Relaxed crystal structures

Mg2Ni5O8 (Immm), relaxed in r2SCAN+U:
{"group": "Immm", "cell": {"a": 5.732, "b": 5.876, "c": 8.342}, "sites": [["Ni", "2a", 0, 0, 0], ["Mg", "2b", 0.5, 0, 0], ["Mg", "2c", 0.5, 0.5, 0], ["Ni", "8k", 0.25, 0.25, 0.25], ["O", "8n", 0.2438, 0.23, 0], ["O", "4i", 0, 0, 0.2572], ["O", "4j", 0.5, 0, 0.2399]]}
